Relaxed surfaces of Si2Ga23P11As12 (P3m1)

Miller indices refer to the conventional cell with roughly a = 7.9 Å, c = 19.3 Å. A slab's termination, or an adsorbate's site, needn't be the most stable one. Unless it was free, the lattice is the bulk crystal's, which may come from another functional.

A (11-20) slab (36 As, 69 Ga, 33 P and 6 Si atoms), relaxed in r2SCAN with the first 48 atoms held:
144
Lattice="13.6151 0 0 0 19.2628 0 0 0 23.791" pbc="T T F"
Ga 10.226 0.069 10.9
P 3.41 2.403 10.936
P 10.217 2.403 10.915
Ga 5.684 3.094 10.907
Ga 12.491 3.094 10.944
As 5.669 5.56 10.932
As 12.477 5.56 10.919
Ga 1.13 6.406 10.933
Ga 7.938 6.406 10.918
P 1.134 8.776 10.926
P 7.942 8.776 10.925
Ga 3.402 9.528 10.923
Ga 10.21 9.528 10.928
As 3.402 11.989 10.922
As 10.209 11.989 10.929
Ga 5.673 12.829 10.926
Ga 12.48 12.829 10.925
P 5.672 15.196 10.928
P 12.479 15.196 10.923
Ga 1.129 15.948 10.936
Ga 7.936 15.948 10.915
As 1.121 18.415 10.949
As 7.929 18.415 10.902
Ga 3.418 0.069 10.951
Si 0 0 12.891
Ga 6.778 0.069 12.891
Si 0 2.318 12.891
P 6.795 2.403 12.891
Ga 2.248 3.094 12.891
Ga 9.077 3.123 12.891
As 2.277 5.56 12.891
As 9.077 5.574 12.891
Ga 4.538 6.422 12.891
Ga 11.355 6.406 12.891
P 4.538 8.79 12.891
P 11.346 8.776 12.891
Ga 0 9.525 12.891
Ga 6.81 9.528 12.891
As 0 11.983 12.891
As 6.812 11.989 12.891
Ga 2.27 12.829 12.891
Ga 9.077 12.849 12.891
P 2.272 15.196 12.891
P 9.077 15.226 12.891
Ga 11.357 15.948 12.891
Ga 4.538 15.957 12.891
As 4.538 18.409 12.891
As 11.373 18.415 12.891
As 5.499 5.663 6.685
As 12.343 5.663 6.695
As 3.26 12.066 6.7
As 10.071 12.068 6.696
P 3.246 2.49 6.838
P 10.163 2.466 6.836
As 1.032 18.487 6.75
P 1.039 8.868 6.892
P 7.842 8.859 6.892
P 5.569 15.278 6.891
P 12.39 15.29 6.895
As 7.74 18.509 6.866
Ga 3.123 0.261 7.368
Ga 9.907 0.264 7.413
Ga 5.358 3.329 7.399
Ga 12.219 3.357 7.428
Ga 0.828 6.611 7.383
Ga 7.613 6.593 7.37
Ga 5.358 13.016 7.386
Ga 12.169 13.03 7.383
Ga 3.103 9.767 7.474
Ga 9.905 9.768 7.468
Ga 0.837 16.196 7.486
Ga 7.619 16.161 7.51
Ga 0.025 0.014 8.865
Si 6.833 2.307 8.943
Ga 2.289 3.108 8.926
Ga 9.092 3.076 8.898
As 9.104 5.539 8.933
Ga 4.592 6.381 8.865
Ga 11.386 6.394 8.865
Ga 0.02 9.518 8.933
Ga 6.826 9.51 8.931
As 0.028 11.973 8.949
Ga 2.315 12.813 8.864
Ga 9.125 12.796 8.862
Ga 4.565 15.938 8.936
Ga 11.367 15.947 8.929
As 11.367 18.399 8.944
Si 6.811 19.246 8.927
P 0.027 2.364 8.971
As 2.297 5.557 8.953
P 4.566 8.758 8.99
P 11.373 8.769 8.987
As 6.834 11.965 8.952
P 2.302 15.189 9
P 9.113 15.168 8.992
As 4.582 18.406 8.966
P 3.432 2.375 14.822
P 1.164 8.76 14.83
P 7.971 8.753 14.827
P 5.712 15.168 14.81
P 12.504 15.18 14.831
As 1.11 18.41 14.821
Ga 3.418 0.034 14.888
P 10.22 2.394 14.863
Ga 12.506 3.07 14.894
As 5.71 5.513 14.873
As 12.507 5.539 14.88
Ga 1.178 6.382 14.946
Ga 3.421 9.519 14.887
Ga 10.229 9.518 14.882
As 3.429 11.977 14.872
As 10.236 11.975 14.863
Ga 1.143 15.944 14.866
Ga 7.956 15.947 14.891
As 7.95 18.422 14.869
Ga 10.259 0.046 14.98
Ga 5.71 3.026 14.961
Ga 7.994 6.374 14.968
Ga 5.722 12.797 14.953
Ga 12.526 12.808 14.952
Ga 6.51 9.764 16.343
Ga 13.321 9.785 16.345
Ga 4.255 16.211 16.291
Ga 11.039 16.21 16.341
Si 6.532 0.29 16.371
Ga 13.276 0.256 16.446
Ga 8.74 3.317 16.439
Ga 1.964 3.354 16.363
Ga 4.241 6.591 16.428
Ga 11.042 6.621 16.437
Ga 8.764 13.032 16.43
Ga 1.964 13.063 16.431
P 4.448 8.853 16.918
P 11.256 8.884 16.923
P 2.187 15.336 16.906
P 8.978 15.294 16.922
P 13.518 2.471 17.004
As 4.507 18.527 17
As 2.133 5.653 17.117
As 8.952 5.659 17.127
As 6.669 12.064 17.118
As 13.486 12.088 17.117
As 11.2 18.496 17.123
Si 6.631 2.404 17.194

A (11-20) slab (36 As, 69 Ga, 33 P and 6 Si atoms), relaxed in r2SCAN:
144
Lattice="13.6151 0 0 0 19.2628 0 0 0 25.7684" pbc="T T F"
As 5.562 5.641 6.657
As 10.091 12.044 6.677
P 3.393 2.457 6.809
As 0.929 18.49 6.845
P 7.888 8.862 6.903
P 12.416 15.268 6.913
Ga 3.014 0.306 7.38
Ga 5.391 3.384 7.409
Ga 7.588 6.646 7.352
Ga 12.118 13.05 7.363
Ga 9.893 9.801 7.477
Ga 0.796 16.192 7.525
Si 13.486 2.357 8.591
As 2.163 5.63 8.605
As 6.695 12.065 8.626
As 11.314 18.458 8.706
Ga 2.147 3.165 8.819
As 9.159 5.512 8.843
Ga 4.446 6.474 8.792
P 4.525 8.825 8.777
As 0.086 11.914 8.84
Ga 8.978 12.905 8.8
P 9.069 15.263 8.791
As 4.606 18.36 8.817
Si 13.524 0.056 8.882
P 6.89 2.341 8.917
Ga 6.745 9.618 8.915
P 11.408 8.742 8.984
P 2.338 15.15 8.997
Ga 11.304 16.005 8.95
Ga 6.691 0.107 9.387
Ga 8.992 3.195 9.448
Ga 11.282 6.459 9.379
Ga 2.202 12.868 9.384
Ga 13.519 9.596 9.454
Ga 4.435 16.053 9.458
P 3.412 2.382 10.818
Ga 12.709 2.93 10.765
As 5.684 5.539 10.791
Ga 1.361 6.247 10.773
Ga 3.623 9.357 10.83
As 10.224 11.974 10.808
Ga 5.902 12.69 10.786
Ga 8.15 15.794 10.839
As 1.141 18.397 10.822
Ga 10.418 19.181 10.829
Ga 3.422 0.048 10.901
Ga 7.95 6.399 10.94
P 7.981 8.758 10.874
Ga 12.5 12.801 10.94
P 12.532 15.155 10.892
P 10.388 2.281 11.008
Ga 5.66 3.092 10.993
As 12.662 5.429 10.975
P 1.311 8.644 10.985
Ga 10.21 9.538 11.009
As 3.595 11.848 10.975
P 5.84 15.085 10.984
Ga 1.138 15.95 11.013
As 8.078 18.299 11.008
P 0.079 2.335 12.884
Si 6.871 2.258 12.884
Ga 2.362 3.036 12.884
Ga 9.133 3.024 12.884
As 2.374 5.496 12.884
As 9.148 5.506 12.884
Ga 4.669 6.316 12.884
Ga 11.432 6.354 12.884
P 4.646 8.69 12.884
P 11.44 8.727 12.884
Ga 0.109 9.446 12.884
Ga 6.907 9.453 12.884
As 0.084 11.915 12.884
As 6.91 11.92 12.884
Ga 2.369 12.77 12.884
Ga 9.197 12.758 12.884
P 2.373 15.147 12.884
P 9.179 15.128 12.884
Ga 4.65 15.888 12.884
Ga 11.444 15.879 12.884
As 11.436 18.339 12.884
As 4.629 18.37 12.884
Si 6.886 19.195 12.884
Ga 0.081 19.256 12.884
P 10.388 2.281 14.761
Ga 5.66 3.092 14.776
As 12.662 5.429 14.794
Ga 7.95 6.399 14.828
P 1.311 8.644 14.784
Ga 10.21 9.538 14.759
As 3.595 11.848 14.794
Ga 12.5 12.801 14.828
P 5.84 15.085 14.784
Ga 1.138 15.95 14.756
As 8.078 18.299 14.76
Ga 3.422 0.048 14.867
P 7.981 8.758 14.894
Ga 3.623 9.357 14.938
P 12.532 15.155 14.876
Ga 8.15 15.794 14.929
As 1.141 18.397 14.946
Ga 10.418 19.181 14.939
P 3.412 2.382 14.951
Ga 12.709 2.93 15.003
As 5.684 5.539 14.977
Ga 1.361 6.247 14.996
As 10.224 11.974 14.96
Ga 5.902 12.69 14.983
Ga 8.992 3.195 16.32
Ga 13.519 9.596 16.315
Ga 4.435 16.053 16.311
Ga 6.691 0.107 16.382
Ga 11.282 6.459 16.389
Ga 2.202 12.868 16.384
P 11.408 8.742 16.785
P 2.338 15.15 16.772
Ga 11.304 16.005 16.818
Si 13.524 0.056 16.887
P 6.89 2.341 16.851
Ga 2.147 3.165 16.95
As 9.159 5.512 16.925
Ga 6.745 9.618 16.853
As 0.086 11.914 16.928
Ga 4.446 6.474 16.976
P 4.525 8.825 16.991
Ga 8.978 12.905 16.969
P 9.069 15.263 16.977
As 4.606 18.36 16.951
As 6.695 12.065 17.142
As 11.314 18.458 17.063
Si 13.486 2.357 17.177
As 2.163 5.63 17.163
Ga 0.796 16.192 18.243
Ga 9.893 9.801 18.292
Ga 3.014 0.306 18.389
Ga 5.391 3.384 18.359
Ga 7.588 6.646 18.417
Ga 12.118 13.05 18.406
P 7.888 8.862 18.866
P 12.416 15.268 18.855
As 0.929 18.49 18.924
P 3.393 2.457 18.959
As 5.562 5.641 19.112
As 10.091 12.044 19.092

A (01-14) slab (36 As, 69 Ga, 33 P and 6 Si atoms), relaxed in r2SCAN with the first 48 atoms held:
144
Lattice="7.8607 0 0 0 33.3547 0 0 0 23.9409" pbc="T T F"
Ga 1.94 8.364 10.901
Ga 5.921 8.364 10.901
P 0 1.374 10.985
P 3.93 1.354 11.008
As 0 6.917 11.008
As 3.93 6.898 10.988
Si 0 12.454 11.04
P 3.93 12.513 10.977
As 0 18.039 11.002
As 3.93 18.025 11.01
Ga 1.973 19.45 10.981
Ga 5.888 19.45 10.981
P 0 23.602 10.998
P 3.93 23.593 11.009
As 0 29.151 11.012
As 3.93 29.15 11.005
Ga 1.966 30.565 10.977
Ga 5.895 30.565 10.977
Ga 1.975 2.721 11.055
Ga 5.885 2.721 11.055
Ga 1.946 13.819 11.055
Ga 5.914 13.819 11.055
Ga 1.968 24.955 11.052
Ga 5.893 24.955 11.052
Ga 0 0.001 12.926
Si 0 11.115 12.932
Ga 3.93 11.179 12.892
P 1.976 15.277 12.932
P 5.885 15.277 12.932
Ga 0 22.234 12.931
Ga 3.93 22.218 12.939
Ga 3.93 33.344 12.942
P 1.963 4.136 12.977
P 5.898 4.136 12.977
Ga 0 5.501 13.01
Ga 3.93 5.486 13.011
As 1.942 9.71 12.977
As 5.919 9.71 12.977
Ga 0 16.624 13.003
Ga 3.93 16.625 13.039
As 1.959 20.813 12.982
As 5.902 20.813 12.982
P 1.965 26.372 12.975
P 5.896 26.372 12.975
Ga 0 27.731 13.019
Ga 3.93 27.73 13.015
As 1.962 31.934 12.975
As 5.899 31.934 12.975
As 3.93 1.133 6.804
As 0 1.214 6.842
Si 3.93 6.642 6.825
As 0 12.198 6.795
As 3.93 12.218 6.807
As 0 23.331 6.8
As 3.93 23.332 6.803
P 0 6.894 6.932
P 0 18.012 6.963
P 3.93 18.02 6.967
P 0 29.134 6.959
P 3.93 29.138 6.954
Ga 1.964 24.549 7.444
Ga 5.896 24.549 7.444
Ga 2.002 2.39 7.462
Ga 5.858 2.39 7.462
Ga 2.013 7.9 7.538
Ga 5.848 7.9 7.538
Ga 1.954 13.421 7.452
Ga 5.907 13.421 7.452
Ga 1.962 19.115 7.58
Ga 5.898 19.115 7.58
Ga 1.965 30.234 7.571
Ga 5.896 30.234 7.571
Ga 0 5.646 8.895
Si 3.93 5.629 8.902
Ga 0 16.683 8.93
Ga 3.93 16.679 8.919
Ga 0 27.812 8.931
Ga 3.93 27.813 8.923
Ga 0 0.006 9.01
P 1.964 9.735 9.006
P 5.896 9.735 9.006
Ga 0 11.092 9.039
Ga 3.93 11.089 9.012
As 1.967 15.248 9.027
As 5.894 15.248 9.027
Ga 0 22.23 9.027
Ga 3.93 22.229 9.028
As 1.966 26.373 9.02
As 5.894 26.373 9.02
Ga 3.93 33.35 9.019
As 2.006 4.198 9.072
As 5.855 4.198 9.072
P 1.965 20.884 9.093
P 5.895 20.884 9.093
P 1.962 32.009 9.083
P 5.898 32.009 9.083
As 0 1.407 14.95
P 0 6.923 14.918
P 3.93 6.943 14.892
As 0 12.473 14.921
As 3.93 12.508 14.94
Ga 1.981 13.959 14.884
Ga 5.88 13.959 14.884
P 0 18.098 14.899
As 0 23.657 14.935
P 0 29.166 14.918
P 3.93 29.169 14.913
As 3.93 1.407 14.954
Ga 1.965 2.85 15.002
Ga 5.896 2.85 15.002
Ga 1.956 8.27 15.007
Ga 5.905 8.27 15.007
Si 3.93 18.103 14.984
As 3.93 23.64 14.95
Ga 1.969 25.086 15
Ga 5.892 25.086 15
Ga 1.964 30.509 15.005
Ga 5.897 30.509 15.005
Ga 1.953 19.427 15.052
Ga 5.908 19.427 15.052
Ga 3.93 10.628 16.449
Ga 0 16.395 16.438
Si 3.93 16.354 16.407
Ga 0 5.227 16.505
Ga 3.93 5.245 16.487
Ga 0 10.594 16.467
Ga 0 21.818 16.497
Ga 3.93 21.766 16.487
Ga 0 27.466 16.502
Ga 3.93 27.471 16.5
Ga 0 32.867 16.455
Ga 3.93 32.867 16.458
P 1.973 9.495 17.041
P 5.887 9.495 17.041
P 1.965 31.745 17.033
P 5.896 31.745 17.033
As 2.023 15.153 17.085
As 5.837 15.153 17.085
P 1.943 20.684 17.075
P 5.918 20.684 17.075
As 1.972 4.048 17.18
As 5.889 4.048 17.18
As 1.967 26.278 17.181
As 5.894 26.278 17.181

A (01-13) slab (36 As, 69 Ga, 33 P and 6 Si atoms), relaxed in r2SCAN with the first 48 atoms held:
144
Lattice="7.8607 0 0 -3.9303 28.0738 0 0 0 27.4352" pbc="T T F"
P 0 6.61 11.641
Si 3.93 6.542 11.695
As -1.962 20.608 11.668
As 1.962 20.608 11.668
Ga 0 22.023 11.819
Ga 3.93 22.008 11.833
Ga 1.984 7.893 11.901
Ga 5.877 7.893 11.901
As 0 12.063 12.445
As 3.93 12.079 12.44
P -1.963 26.11 12.448
P 1.963 26.11 12.448
Ga 1.958 13.478 12.616
Ga 5.903 13.478 12.616
Ga 3.93 27.442 12.671
Ga 0 27.456 12.672
As 1.988 3.555 13.229
As 5.872 3.555 13.229
P 0 17.577 13.224
P 3.93 17.587 13.214
Ga 0 5.021 13.351
Si 3.93 4.952 13.381
Ga -1.963 18.919 13.457
Ga 1.963 18.919 13.457
P 1.955 9.073 13.964
P 5.906 9.073 13.964
As 0 23.08 13.999
As 3.93 23.079 14.005
Ga 3.93 10.397 14.223
Ga -1.965 24.485 14.169
Ga 1.965 24.485 14.169
Ga 0 10.392 14.259
P 0 0.532 14.76
P 3.93 0.509 14.78
As -1.972 14.547 14.789
As 1.972 14.547 14.789
Ga 0 15.945 14.943
Ga 3.93 15.962 14.937
Ga 1.975 1.856 15.018
Ga 5.885 1.856 15.018
As 3.93 6.002 15.536
As 0 6.017 15.559
P -1.965 20.053 15.56
P 1.965 20.053 15.56
Ga 1.94 7.465 15.656
Ga 5.921 7.465 15.656
Ga 0 21.392 15.79
Ga 3.93 21.392 15.794
As -1.966 15.39 6.725
As 1.966 15.39 6.725
P 3.93 1.525 6.824
Si 0 1.543 7.148
As 0 6.909 7.497
As 3.93 6.898 7.484
Ga 0 16.469 7.52
Ga 3.93 16.471 7.518
Ga 2.075 2.545 7.645
Ga 5.786 2.545 7.645
P -1.966 21.153 7.686
P 1.966 21.153 7.686
Ga 1.974 8.02 8.332
Ga 5.886 8.02 8.332
As -2.031 26.527 8.316
As 2.031 26.527 8.316
P 0 12.569 8.407
P 3.93 12.566 8.419
Ga 0 22.15 8.45
Ga 3.93 22.152 8.454
Ga 0 27.931 8.575
Ga 1.965 13.85 8.721
Ga 5.895 13.85 8.721
Si 3.93 27.889 8.717
As 0 18.1 9.33
As 3.93 18.101 9.328
P 1.98 4.12 9.372
P 5.881 4.12 9.372
Ga -1.965 19.53 9.414
Ga 1.965 19.53 9.414
Ga 0 5.466 9.488
Ga 3.93 5.487 9.526
As 1.959 9.611 10.141
As 5.902 9.611 10.141
Ga 0 11.091 10.145
Ga 3.93 11.071 10.147
P 0 23.732 10.174
P 3.93 23.711 10.196
Ga -1.974 25.081 10.264
Ga 1.974 25.081 10.264
As 3.93 0.982 10.831
As 0 1.014 10.861
P -1.965 15.082 10.89
P 1.965 15.082 10.89
Ga 2.004 2.433 11.013
Ga 5.857 2.433 11.013
Ga 0 16.396 11.119
Ga 3.93 16.396 11.116
Si 0 11.436 16.429
P 3.93 11.507 16.396
As -1.969 25.562 16.382
As 1.969 25.562 16.382
Ga 1.955 12.799 16.495
Ga 5.905 12.799 16.495
Ga 0 26.984 16.492
Ga 3.93 27.001 16.477
P 1.962 2.997 17.105
P 5.898 2.997 17.105
As 0 17.144 17.125
As 3.93 17.143 17.128
Ga 0 4.337 17.357
Ga 3.93 4.322 17.35
Ga -1.967 18.578 17.423
Ga 1.967 18.578 17.423
As 1.949 8.501 17.943
As 5.911 8.501 17.943
P 3.93 22.547 17.892
P 0 22.551 17.887
Si 0 9.878 18.156
Ga 3.93 9.977 18.19
Ga -1.967 23.864 18.168
Ga 1.967 23.864 18.168
Ga 0 15.206 18.467
Ga 3.93 15.238 18.522
P 1.976 14.01 18.729
P 5.885 14.01 18.729
As 0 0.002 18.787
As 3.93 0.003 18.792
Ga 1.964 1.375 18.773
Ga 5.896 1.375 18.773
Ga 1.946 6.401 19.163
Ga 5.914 6.401 19.163
Ga 0 20.68 19.249
Ga 3.93 20.676 19.253
P 3.93 5.234 19.545
P 0 5.193 19.584
As -1.964 19.394 19.763
As 1.964 19.394 19.763
Ga 1.979 12.037 19.948
Ga 5.882 12.037 19.948
Ga 0 25.951 19.968
Ga 3.93 25.952 19.968
As 0 10.722 20.409
P -1.965 24.774 20.378
P 1.965 24.774 20.378
As 3.93 10.811 20.55

A (11-22) slab (36 As, 69 Ga, 33 P and 6 Si atoms), relaxed in r2SCAN with the first 56 atoms held:
144
Lattice="13.6151 0 0 0 20.805 0 0 0 24.5952" pbc="T T F"
Ga 2.27 8.908 10.339
Ga 9.077 8.927 10.347
Ga 2.269 19.242 10.311
Ga 9.055 19.215 10.3
P 1.134 4.413 10.628
P 7.942 4.413 10.628
As 7.929 14.831 10.609
As 1.121 14.814 10.652
Ga 3.402 5.108 10.914
Ga 10.21 5.11 10.909
Ga 3.418 15.662 11
Ga 10.226 15.681 10.954
As 2.269 0.706 11.238
As 9.084 0.692 11.232
P 2.272 11.1 11.234
P 9.077 11.128 11.245
Ga 4.538 11.804 11.521
Ga 11.357 11.796 11.518
Ga 4.547 1.476 11.552
Ga 11.346 1.491 11.558
As 3.402 7.386 11.845
As 10.209 7.389 11.838
P 10.217 17.837 11.849
P 3.41 17.829 11.869
Ga 5.684 18.479 12.103
Ga 12.491 18.465 12.137
Ga 5.673 8.166 12.158
Ga 12.48 8.165 12.159
P 4.539 3.671 12.447
As 4.538 14.074 12.448
P 11.346 3.684 12.453
As 11.373 14.08 12.45
Ga 0.003 4.367 12.731
Ga 6.808 4.364 12.73
Si 0 14.865 12.77
Ga 6.778 14.929 12.797
As 12.477 20.757 13.045
P 5.672 10.358 13.051
P 12.479 10.356 13.056
As 5.669 20.752 13.058
Ga 7.936 11.049 13.347
Ga 1.129 11.057 13.328
Ga 1.13 0.731 13.378
Ga 7.938 0.737 13.364
Si 0 17.011 13.646
As 0.004 6.645 13.661
As 6.808 6.64 13.659
P 6.795 17.09 13.678
Ga 2.248 17.73 13.939
Ga 2.269 7.442 13.986
Ga 9.077 7.423 13.978
Ga 9.077 17.757 13.95
As 1.121 13.346 14.248
P 1.134 2.928 14.267
P 7.942 2.928 14.267
As 7.929 13.329 14.291
As 1.414 15.498 7.012
P 1.375 5.245 7.057
P 8.181 5.242 7.058
As 8.128 15.503 7.06
As 1.948 2.933 7.281
As 8.742 2.926 7.282
P 2.057 13.21 7.503
P 8.825 13.211 7.477
Ga 3.126 6.532 7.845
Ga 9.932 6.528 7.849
Ga 3.128 17.016 7.795
Ga 9.918 17.012 7.821
As 3.112 8.956 7.939
As 9.918 8.954 7.945
P 3.128 19.309 8.041
P 10.026 19.303 8.045
Ga 10.922 2.991 8.249
Ga 4.124 3.001 8.263
Ga 4.167 13.295 8.369
Ga 10.941 13.326 8.363
Ga 5.258 9.501 8.803
Ga 12.064 9.514 8.8
As 4.738 15.572 8.839
As 11.529 15.589 8.816
Ga 5.265 19.785 8.79
Ga 12.113 19.827 8.842
P 4.686 5.167 8.865
P 11.493 5.155 8.86
Ga 0.153 5.78 9.032
Ga 6.964 5.781 9.034
Ga 0.201 16.326 9.033
Si 6.975 16.247 9.052
As 5.622 1.387 9.278
As 12.449 1.411 9.293
P 12.436 11.79 9.337
P 5.642 11.773 9.355
Ga 1.194 2.285 9.616
Ga 7.981 2.274 9.624
Ga 7.957 12.581 9.645
Ga 1.155 12.579 9.663
As 0.006 8.084 9.935
As 6.82 8.084 9.939
Si 6.84 18.425 9.921
P 0.027 18.491 9.964
Ga 3.431 3.528 14.595
Ga 10.234 3.536 14.596
Ga 10.264 14.045 14.737
Ga 3.45 14.085 14.655
P 2.335 9.688 14.826
P 9.14 9.658 14.814
As 2.349 20.047 14.862
As 9.125 20.054 14.886
Ga 4.645 10.387 15.218
Ga 11.433 10.388 15.235
Ga 4.677 0.008 15.335
Ga 11.463 0.017 15.318
P 3.437 16.291 15.408
P 10.212 16.283 15.426
As 3.405 5.843 15.454
As 10.211 5.842 15.459
Ga 12.429 17.064 15.823
Ga 5.616 6.744 15.923
Ga 12.426 6.736 15.925
Ga 5.642 16.998 15.895
Ga 6.461 3.287 16.066
Ga 13.266 3.285 16.065
Si 6.498 13.787 16.143
P 4.448 2.182 16.222
P 11.25 2.186 16.213
Ga 13.233 13.733 16.175
As 4.5 12.602 16.301
As 11.188 12.527 16.397
Ga 0.995 8.787 16.542
Ga 7.801 8.791 16.541
Ga 0.97 19.123 16.621
Ga 7.83 19.042 16.688
P 5.545 8.938 16.822
P 12.355 8.925 16.817
Ga 1.691 16.773 16.894
Ga 1.668 6.436 17.007
Ga 8.472 6.441 17.01
Ga 8.497 16.656 16.965
As 5.484 19.237 17.02
As 12.259 19.265 17.014
P 13.444 15.572 17.491
As 6.577 5.134 17.602
As 13.389 5.128 17.604
Si 6.591 15.438 17.683
